Relaxed structures: P42/mnm RuO2(100) on R-3c LaAlO3(10-14)

3 cells of RuO2(100) on 1 of LaAlO3(10-14), with [01-1] along [1-210]; the film is strained by −0.8% and −2.3% in the plane and +1.9% along its normal. The learned potential PET-MAD placed the film on the substrate, for up to three pairs of terminations. DFT then relaxed up to 6 Å on each side of the interface, with the rest of the substrate held and the rest of the film rigid, and the same atoms of each slab alone.

The interface (14 Al, 14 La, 78 O and 18 Ru atoms), relaxed in r2SCAN+rVV10:
124
Lattice="5.3496 0 0 0 7.5583 0 0 0 46.08" pbc="T T F"
O 1.676 3.75 7.016
O 3.669 7.53 7.019
O 0.037 1.844 7.99
La 2.666 1.843 7.966
La 2.683 5.625 7.966
O 5.315 5.625 7.988
Al 0.211 3.741 8.107
Al 5.137 7.52 8.108
O 3.907 3.704 9.117
O 1.441 7.483 9.122
O 4.159 0.001 9.618
O 1.188 3.781 9.616
La 0.007 1.851 10.721
O 2.598 1.855 10.694
Al 2.676 3.744 10.7
O 2.753 5.633 10.695
La 5.341 5.63 10.721
Al 2.672 7.523 10.701
O 4.128 3.674 11.913
O 1.222 7.453 11.915
O 3.88 0.045 12.181
O 1.469 3.824 12.182
O 0.15 1.861 13.376
La 2.675 1.861 13.376
Al 0 3.75 13.376
La 2.675 5.64 13.376
O 5.199 5.64 13.376
Al 0 7.53 13.376
O 3.937 3.647 14.635
O 1.413 7.427 14.635
O 4.087 0.081 14.785
O 1.262 3.861 14.785
La 0 1.868 16.045
O 2.524 1.868 16.045
Al 2.675 3.758 16.045
La 0 5.647 16.045
O 2.825 5.647 16.045
Al 2.675 7.537 16.045
O 4.087 3.655 17.305
O 1.262 7.434 17.305
O 3.937 0.089 17.455
O 1.413 3.868 17.455
O 0.15 1.875 18.715
La 2.675 1.875 18.715
Al 0 3.765 18.715
La 2.675 5.654 18.715
O 5.199 5.654 18.715
Al 0 7.544 18.715
O 3.93 3.649 19.975
O 1.428 7.514 19.959
O 4.097 0.095 20.148
O 1.251 3.804 20.166
O 2.752 5.654 21.251
La 0.004 1.904 21.372
Al 2.69 3.8 21.419
La 5.338 5.647 21.367
Al 2.672 7.516 21.385
O 2.611 1.882 21.499
O 1.24 7.333 22.617
O 4.127 3.924 22.656
O 1.42 3.96 22.941
O 3.946 7.417 22.876
O 0.022 1.886 23.715
La 2.728 1.864 24.024
La 2.683 5.682 24.017
Al 0.083 0.04 24.077
Al 5.339 3.7 24.236
O 5.296 5.678 24.618
O 1.6 0.225 25.154
O 3.796 3.497 25.227
O 4.452 0.493 25.664
O 1.15 3.053 25.752
O 2.833 5.665 26.279
Ru 0.808 1.185 26.711
Ru 2.727 3.828 26.821
Ru 4.527 6.41 26.763
O 2.499 1.983 27.503
O 4.345 4.586 27.643
O 0.807 7.034 27.661
O 5.186 2.047 28.145
O 1.669 4.505 28.239
O 3.486 7.092 28.226
Ru 3.591 1.293 29.008
Ru 0.051 3.787 29.044
Ru 1.858 6.302 29.07
O 2.015 0.519 29.923
O 3.76 3.047 29.892
O 0.247 5.559 29.936
O 4.682 0.538 30.437
O 1.111 3.024 30.455
O 2.916 5.553 30.457
Ru 0.92 1.283 31.327
Ru 2.708 3.802 31.336
Ru 4.495 6.33 31.329
O 2.502 2.061 32.236
O 4.285 4.58 32.236
O 0.719 7.1 32.236
O 5.174 2.067 32.683
O 1.608 4.587 32.683
O 3.391 7.106 32.683
Ru 3.614 1.269 33.601
Ru 0.048 3.788 33.601
Ru 1.831 6.308 33.601
O 2.032 0.498 34.48
O 3.815 3.017 34.48
O 0.249 5.537 34.48
O 4.707 0.499 35.002
O 1.141 3.019 35.002
O 2.924 5.538 35.002
Ru 0.952 1.262 35.889
Ru 2.735 3.781 35.889
Ru 4.518 6.301 35.889
O 2.553 2.02 36.759
O 4.336 4.54 36.759
O 0.77 7.059 36.759
O 5.243 2.006 37.325
O 1.677 4.526 37.325
O 3.46 7.045 37.325
Ru 3.562 1.306 38.177
Ru 5.346 3.825 38.177
Ru 1.779 6.345 38.177
O 2.199 0.381 39.105
O 3.982 2.9 39.105
O 0.415 5.42 39.105

The slab of R-3c LaAlO3(10-14) alone (14 Al, 14 La and 42 O atoms), relaxed in r2SCAN+rVV10:
70
Lattice="5.3496 0 0 0 7.5583 0 0 0 32" pbc="T T F"
O 1.676 3.75 6.972
O 3.669 7.53 6.974
O 0.037 1.844 7.946
La 2.666 1.843 7.922
La 2.683 5.625 7.922
O 5.315 5.625 7.944
Al 0.211 3.741 8.063
Al 5.137 7.52 8.064
O 3.907 3.704 9.073
O 1.441 7.483 9.078
O 4.159 0.001 9.574
O 1.188 3.781 9.572
O 2.598 1.855 10.65
La 0.007 1.851 10.677
Al 2.676 3.744 10.655
O 2.753 5.633 10.651
La 5.341 5.63 10.677
Al 2.672 7.523 10.656
O 4.128 3.674 11.869
O 1.222 7.453 11.87
O 3.88 0.045 12.137
O 1.469 3.824 12.137
O 0.15 1.861 13.331
La 2.675 1.861 13.331
Al 0 3.75 13.331
La 2.675 5.64 13.331
O 5.199 5.64 13.331
Al 0 7.53 13.331
O 3.937 3.647 14.591
O 1.413 7.427 14.591
O 4.087 0.081 14.741
O 1.262 3.861 14.741
La 0 1.868 16.001
O 2.524 1.868 16.001
Al 2.675 3.758 16.001
La 0 5.647 16.001
O 2.825 5.647 16.001
Al 2.675 7.537 16.001
O 4.087 3.655 17.261
O 1.262 7.434 17.261
O 3.937 0.089 17.411
O 1.413 3.868 17.411
O 0.15 1.875 18.671
La 2.675 1.875 18.671
Al 0 3.765 18.671
La 2.675 5.654 18.671
O 5.199 5.654 18.671
Al 0 7.544 18.671
O 3.878 3.69 19.869
O 1.472 7.469 19.869
O 4.134 0.063 20.15
O 1.215 3.842 20.15
La 0.007 1.89 21.338
La 5.342 5.669 21.337
O 2.597 1.884 21.368
Al 2.676 3.773 21.354
O 2.752 5.663 21.369
Al 2.673 7.552 21.354
O 4.166 3.739 22.437
O 1.183 7.518 22.437
O 3.902 0.031 22.949
O 1.447 3.809 22.95
Al 5.137 3.777 23.947
Al 0.212 7.556 23.947
O 0.031 1.892 24.059
La 2.67 1.895 24.102
La 2.68 5.674 24.102
O 5.319 5.672 24.059
O 3.682 3.769 25.036
O 1.668 7.548 25.036

The strained slab of P42/mnm RuO2(100) alone (36 O and 18 Ru atoms), relaxed in r2SCAN+rVV10:
54
Lattice="5.3496 0 0 0 7.5583 0 0 0 26.88" pbc="T T F"
O 4.867 0.358 6.782
O 1.301 2.877 6.782
O 3.084 5.396 6.782
Ru 0.864 1.295 7.732
Ru 2.648 3.815 7.732
Ru 4.431 6.334 7.732
O 2.55 1.993 8.579
O 4.334 4.512 8.579
O 0.767 7.032 8.579
O 5.208 2.006 9.153
O 1.641 4.526 9.153
O 3.424 7.045 9.153
Ru 3.603 1.25 10.016
Ru 0.037 3.77 10.016
Ru 1.82 6.289 10.016
O 1.998 0.495 10.895
O 3.781 3.015 10.895
O 0.215 5.534 10.895
O 4.669 0.496 11.427
O 1.102 3.015 11.426
O 2.885 5.534 11.427
Ru 0.906 1.265 12.308
Ru 2.689 3.784 12.308
Ru 4.472 6.304 12.308
O 2.486 2.04 13.212
O 4.269 4.559 13.212
O 0.703 7.079 13.212
O 5.158 2.046 13.659
O 1.592 4.565 13.659
O 3.375 7.085 13.659
Ru 3.598 1.248 14.577
Ru 0.032 3.767 14.577
Ru 1.815 6.287 14.577
O 2.016 0.477 15.457
O 3.8 2.996 15.457
O 0.233 5.516 15.457
O 4.691 0.478 15.978
O 1.125 2.998 15.978
O 2.908 5.517 15.978
Ru 0.936 1.241 16.866
Ru 2.719 3.76 16.866
Ru 4.503 6.279 16.866
O 2.537 1.999 17.736
O 4.32 4.518 17.736
O 0.754 7.038 17.736
O 5.227 1.985 18.301
O 1.661 4.505 18.301
O 3.444 7.024 18.301
Ru 3.546 1.285 19.153
Ru 5.33 3.804 19.153
Ru 1.763 6.324 19.153
O 2.183 0.36 20.082
O 3.966 2.879 20.082
O 0.399 5.398 20.082

The interface (14 Al, 14 La, 78 O and 18 Ru atoms), relaxed in r2SCAN+rVV10:
124
Lattice="5.3496 0 0 0 7.5583 0 0 0 46.08" pbc="T T F"
O 3.652 3.746 7.01
O 1.693 7.523 7.007
O 0.055 1.879 7.971
La 2.665 1.887 7.974
La 2.684 5.663 7.974
O 5.296 5.656 7.972
Al 5.129 3.759 8.094
Al 0.22 7.539 8.094
O 3.93 0.034 9.152
O 1.417 3.813 9.157
O 4.14 3.696 9.584
O 1.208 7.476 9.583
La 0.002 1.863 10.722
O 2.571 1.865 10.7
Al 2.689 3.753 10.706
O 2.78 5.645 10.699
La 5.347 5.641 10.723
Al 2.66 7.532 10.705
O 4.055 0.058 11.996
O 1.296 3.838 11.998
O 3.959 3.661 12.106
O 1.392 7.439 12.107
O 0.15 1.861 13.381
La 2.675 1.861 13.381
Al 0 3.75 13.381
La 2.675 5.64 13.381
O 5.199 5.64 13.381
Al 0 7.53 13.381
O 3.937 3.647 14.641
O 1.413 7.427 14.641
O 4.087 0.081 14.791
O 1.262 3.861 14.791
La 0 1.868 16.051
O 2.524 1.868 16.051
Al 2.675 3.758 16.051
La 0 5.647 16.051
O 2.825 5.647 16.051
Al 2.675 7.537 16.051
O 4.087 3.655 17.31
O 1.262 7.434 17.31
O 3.937 0.089 17.461
O 1.413 3.868 17.461
O 0.15 1.875 18.72
La 2.675 1.875 18.72
Al 0 3.765 18.72
La 2.675 5.654 18.72
O 5.199 5.654 18.72
Al 0 7.544 18.72
O 4.021 0.014 20.071
O 4.006 3.724 20.064
O 1.333 3.898 20.058
O 1.341 7.431 20.079
O 2.583 1.869 21.246
Al 2.703 0.018 21.424
La 5.342 1.859 21.374
Al 2.644 3.732 21.394
La 5.348 5.667 21.373
O 2.734 5.658 21.514
O 4.088 0.216 22.705
O 1.249 3.592 22.665
O 3.955 3.575 22.837
O 1.383 0.132 22.917
O 5.293 5.661 23.715
La 2.649 1.887 24.018
La 2.705 5.631 24.035
Al 0.057 3.811 24.089
Al 5.297 7.479 24.245
O 5.284 1.891 24.638
O 1.564 4.018 25.177
O 3.757 7.27 25.246
O 4.411 4.259 25.663
O 1.11 6.83 25.746
O 2.789 1.884 26.281
Ru 0.766 4.971 26.721
Ru 2.68 0.05 26.829
Ru 4.481 2.627 26.772
O 2.451 5.765 27.515
O 4.294 0.809 27.656
O 0.757 3.26 27.671
O 1.618 0.731 28.244
O 3.437 3.314 28.23
O 5.138 5.83 28.152
Ru 3.545 5.073 29.017
Ru 0.004 0.01 29.053
Ru 1.811 2.526 29.076
O 0.201 1.782 29.944
O 1.97 4.299 29.932
O 3.714 6.827 29.902
O 4.636 4.318 30.445
O 2.87 1.775 30.463
O 1.064 6.805 30.463
Ru 2.662 0.024 31.344
Ru 4.448 2.552 31.337
Ru 0.874 5.064 31.334
O 4.238 0.803 32.243
O 0.672 3.322 32.243
O 2.455 5.842 32.243
O 1.561 0.809 32.691
O 3.345 3.329 32.691
O 5.128 5.848 32.691
Ru 0.001 0.011 33.609
Ru 1.784 2.53 33.609
Ru 3.567 5.05 33.609
O 0.202 1.759 34.489
O 1.986 4.279 34.489
O 3.769 6.798 34.489
O 2.878 1.761 35.01
O 4.661 4.28 35.01
O 1.094 6.8 35.01
Ru 2.689 0.004 35.897
Ru 4.472 2.523 35.897
Ru 0.905 5.043 35.897
O 4.289 0.762 36.767
O 0.723 3.281 36.767
O 2.506 5.801 36.767
O 1.63 0.749 37.333
O 3.413 3.268 37.333
O 5.197 5.787 37.333
Ru 5.299 0.048 38.185
Ru 1.733 2.567 38.185
Ru 3.516 5.087 38.185
O 0.369 1.642 39.113
O 2.152 4.162 39.113
O 3.935 6.681 39.113

The slab of R-3c LaAlO3(10-14) alone (14 Al, 14 La and 42 O atoms), relaxed in r2SCAN+rVV10:
70
Lattice="5.3496 0 0 0 7.5583 0 0 0 32" pbc="T T F"
O 3.652 3.746 6.959
O 1.693 7.523 6.957
O 0.055 1.879 7.92
La 2.665 1.887 7.924
La 2.684 5.663 7.923
O 5.296 5.656 7.922
Al 5.129 3.759 8.044
Al 0.22 7.539 8.043
O 3.93 0.034 9.101
O 1.417 3.813 9.107
O 4.14 3.696 9.533
O 1.208 7.476 9.532
O 2.78 5.645 10.649
La 0.002 1.863 10.672
O 2.571 1.865 10.65
Al 2.689 3.753 10.656
La 5.347 5.641 10.673
Al 2.66 7.532 10.655
O 4.055 0.058 11.945
O 1.296 3.838 11.948
O 3.959 3.661 12.056
O 1.392 7.439 12.057
O 0.15 1.861 13.331
La 2.675 1.861 13.331
Al 0 3.75 13.331
La 2.675 5.64 13.331
O 5.199 5.64 13.331
Al 0 7.53 13.331
O 3.937 3.647 14.59
O 1.413 7.427 14.59
O 4.087 0.081 14.741
O 1.262 3.861 14.741
La 0 1.868 16
O 2.524 1.868 16
Al 2.675 3.758 16
La 0 5.647 16
O 2.825 5.647 16
Al 2.675 7.537 16
O 4.087 3.655 17.26
O 1.262 7.434 17.26
O 3.937 0.089 17.41
O 1.413 3.868 17.41
O 0.15 1.875 18.67
La 2.675 1.875 18.67
Al 0 3.765 18.67
La 2.675 5.654 18.67
O 5.199 5.654 18.67
Al 0 7.544 18.67
O 3.96 0.078 19.951
O 1.389 3.856 19.951
O 4.056 3.678 20.069
O 1.293 7.457 20.069
La 0.003 1.871 21.339
La 5.346 5.651 21.34
O 2.576 1.87 21.368
Al 2.655 3.762 21.353
O 2.774 5.649 21.367
Al 2.695 7.541 21.353
O 4.146 0.03 22.476
O 1.203 3.81 22.476
O 3.926 3.711 22.918
O 1.424 7.489 22.919
Al 0.221 3.757 23.965
Al 5.128 7.536 23.966
O 0.042 1.86 24.08
La 2.668 1.857 24.098
La 2.682 5.636 24.099
O 5.307 5.639 24.081
O 1.685 3.767 25.051
O 3.665 7.547 25.051

The interface (14 Al, 14 La, 78 O and 18 Ru atoms), relaxed in r2SCAN+rVV10:
124
Lattice="5.3496 0 0 0 7.5583 0 0 0 46.08" pbc="T T F"
O 4.331 3.742 6.938
O 4.316 7.544 6.982
O 2.484 1.871 7.846
La 5.292 1.87 7.939
O 2.603 5.635 7.906
La 5.268 5.641 7.903
Al 2.841 3.738 8.029
Al 2.821 7.549 8.051
O 1.249 7.492 9.128
O 1.307 3.794 9.204
O 3.873 0.053 9.522
O 3.935 3.668 9.455
Al 5.344 3.751 10.645
La 2.647 5.626 10.642
O 5.26 5.645 10.625
Al 0.007 7.535 10.644
O 0.126 1.863 10.664
La 2.646 1.879 10.689
O 1.434 7.44 11.886
O 4.011 3.67 11.999
O 1.331 3.849 11.989
O 4.123 0.06 12.107
La 0 1.868 13.32
O 2.524 1.868 13.32
Al 2.675 3.758 13.32
La 0 5.647 13.32
O 2.825 5.647 13.32
Al 2.675 7.537 13.32
O 4.087 3.655 14.579
O 1.262 7.434 14.579
O 3.937 0.089 14.73
O 1.413 3.868 14.73
O 0.15 1.875 15.989
La 2.675 1.875 15.989
Al 0 3.765 15.989
La 2.675 5.654 15.989
O 5.199 5.654 15.989
Al 0 7.544 15.989
O 3.937 3.662 17.249
O 1.413 7.441 17.249
O 4.087 0.096 17.399
O 1.262 3.875 17.399
La 0 1.882 18.659
O 2.524 1.882 18.659
Al 2.675 3.772 18.659
La 0 5.662 18.659
O 2.825 5.662 18.659
Al 2.675 7.551 18.659
O 4.113 3.672 19.891
O 1.262 7.492 19.925
O 3.93 0.086 20.089
O 1.433 3.839 20.102
La 2.67 1.903 21.312
Al 5.34 3.782 21.33
O 5.261 5.67 21.273
Al 5.347 7.548 21.327
O 0.074 1.883 21.379
La 2.666 5.673 21.361
O 3.894 3.816 22.523
O 1.385 7.446 22.623
O 1.212 3.884 22.828
O 4.098 7.531 22.817
O 2.533 1.915 23.693
La 0.01 5.663 23.908
Al 2.655 0.02 24.042
La 0.038 1.843 23.96
Al 2.773 3.752 24.032
O 2.651 5.663 24.064
O 4.58 3.68 25.001
O 1.167 0.183 25.4
O 3.637 0.742 25.494
O 2.33 3.402 25.88
O 4.334 5.946 26.119
Ru 2.433 1.511 26.716
Ru 4.006 4.172 26.808
Ru 0.534 6.693 26.991
O 3.927 2.386 27.628
O 0.344 4.883 27.658
O 2.204 7.406 27.717
O 1.256 2.333 28.133
O 3.04 4.881 28.285
O 4.822 7.387 28.325
Ru 5.019 1.624 29.079
Ru 1.434 4.101 29.073
Ru 3.219 6.637 29.15
O 3.412 0.86 29.998
O 5.171 3.364 29.962
O 1.607 5.867 29.983
O 0.732 0.848 30.491
O 2.502 3.344 30.497
O 4.294 5.864 30.53
Ru 2.308 1.61 31.386
Ru 4.096 4.117 31.387
Ru 0.531 6.644 31.39
O 3.886 2.379 32.295
O 0.32 4.899 32.295
O 2.103 7.418 32.295
O 1.209 2.385 32.742
O 2.992 4.905 32.742
O 4.776 7.424 32.742
Ru 4.998 1.588 33.66
Ru 1.432 4.107 33.66
Ru 3.215 6.626 33.66
O 3.417 0.816 34.54
O 5.2 3.336 34.54
O 1.633 5.855 34.54
O 0.742 0.818 35.061
O 2.526 3.337 35.061
O 4.309 5.857 35.061
Ru 2.337 1.58 35.949
Ru 4.12 4.1 35.949
Ru 0.553 6.619 35.949
O 3.937 2.338 36.819
O 0.371 4.858 36.819
O 2.154 7.377 36.819
O 1.278 2.325 37.384
O 3.061 4.844 37.384
O 4.844 7.364 37.384
Ru 4.947 1.625 38.236
Ru 1.381 4.144 38.236
Ru 3.164 6.663 38.236
O 3.583 0.699 39.165
O 0.017 3.219 39.165
O 1.8 5.738 39.165

The slab of R-3c LaAlO3(10-14) alone (14 Al, 14 La and 42 O atoms), relaxed in r2SCAN+rVV10:
70
Lattice="5.3496 0 0 0 7.5583 0 0 0 32" pbc="T T F"
O 4.331 3.742 6.949
O 4.316 7.544 6.992
O 2.484 1.871 7.856
La 5.292 1.87 7.949
O 2.603 5.635 7.916
La 5.268 5.641 7.914
Al 2.841 3.738 8.039
Al 2.821 7.549 8.061
O 1.249 7.492 9.138
O 1.307 3.794 9.214
O 3.873 0.053 9.532
O 3.935 3.668 9.465
O 5.26 5.645 10.636
O 0.126 1.863 10.674
La 2.646 1.879 10.7
Al 5.344 3.751 10.655
La 2.647 5.626 10.653
Al 0.007 7.535 10.654
O 1.434 7.44 11.896
O 4.011 3.67 12.009
O 1.331 3.849 11.999
O 4.123 0.06 12.117
La 0 1.868 13.33
O 2.524 1.868 13.33
Al 2.675 3.758 13.33
La 0 5.647 13.33
O 2.825 5.647 13.33
Al 2.675 7.537 13.33
O 4.087 3.655 14.59
O 1.262 7.434 14.59
O 3.937 0.089 14.74
O 1.413 3.868 14.74
O 0.15 1.875 16
La 2.675 1.875 16
Al 0 3.765 16
La 2.675 5.654 16
O 5.199 5.654 16
Al 0 7.544 16
O 3.937 3.662 17.259
O 1.413 7.441 17.259
O 4.087 0.096 17.41
O 1.262 3.875 17.41
La 0 1.882 18.669
O 2.524 1.882 18.669
Al 2.675 3.772 18.669
La 0 5.662 18.669
O 2.825 5.662 18.669
Al 2.675 7.551 18.669
O 4.128 3.687 19.888
O 4.013 0.085 19.996
O 1.334 7.457 20.014
O 1.442 3.87 20.119
O 0.131 1.888 21.343
La 2.648 1.875 21.311
Al 0.006 3.774 21.353
La 2.648 5.682 21.358
O 5.26 5.663 21.376
Al 5.341 7.557 21.352
O 3.931 0.08 22.541
O 3.868 3.7 22.471
O 1.301 7.513 22.81
O 1.247 3.82 22.88
Al 2.828 3.764 23.945
Al 2.847 0.012 23.967
O 2.488 1.881 24.137
La 5.304 1.884 24.076
O 2.598 5.674 24.093
La 5.29 5.672 24.119
O 4.313 3.767 25.009
O 4.325 0.009 25.056
